Relaxed crystal structures

Rb2Cu2TiS4 (P42/mcm), relaxed in r2SCAN:
{"group": "P4_2/mcm", "cell": {"a": 5.591, "c": 13.291}, "sites": [["Rb", "4i", 0.2611, 0.2611, 0], ["Cu", "4e", 0, 0.5, 0.25], ["Ti", "2b", 0, 0, 0.25], ["S", "8o", 0.2387, 0.2387, 0.3455]]}

Li2Cu2HfS4 (R-3m), relaxed in r2SCAN:
{"group": "R-3m", "cell": {"a": 3.768, "c": 37.096}, "sites": [["Li", "6c", 0, 0, 0.1883], ["Cu", "6c", 0, 0, 0.4334], ["Hf", "3a", 0, 0, 0], ["S", "6c", 0, 0, 0.3711], ["S", "6c", 0, 0, 0.1209]]}

Li2Cu2ThS4 (R-3m), relaxed in r2SCAN:
{"group": "R-3m", "cell": {"a": 4.062, "c": 36.27}, "sites": [["Li", "6c", 0, 0, 0.1894], ["Cu", "6c", 0, 0, 0.4386], ["Th", "3a", 0, 0, 0], ["S", "6c", 0, 0, 0.3741], ["S", "6c", 0, 0, 0.1214]]}

Tl2Cu2TiS4 (P42/mcm), relaxed in r2SCAN:
{"group": "P4_2/mcm", "cell": {"a": 5.533, "c": 13.04}, "sites": [["Tl", "4i", 0.2485, 0.2485, 0], ["Cu", "4e", 0, 0.5, 0.25], ["Ti", "2b", 0, 0, 0.25], ["S", "8o", 0.2401, 0.2401, 0.348]]}

Cu2In2TiS4 (P42/mcm), relaxed in r2SCAN:
{"group": "P4_2/mcm", "cell": {"a": 5.504, "c": 13.032}, "sites": [["In", "4i", 0.2429, 0.2429, 0], ["Cu", "4e", 0, 0.5, 0.25], ["Ti", "2b", 0, 0, 0.25], ["S", "8o", 0.2399, 0.2399, 0.3491]]}
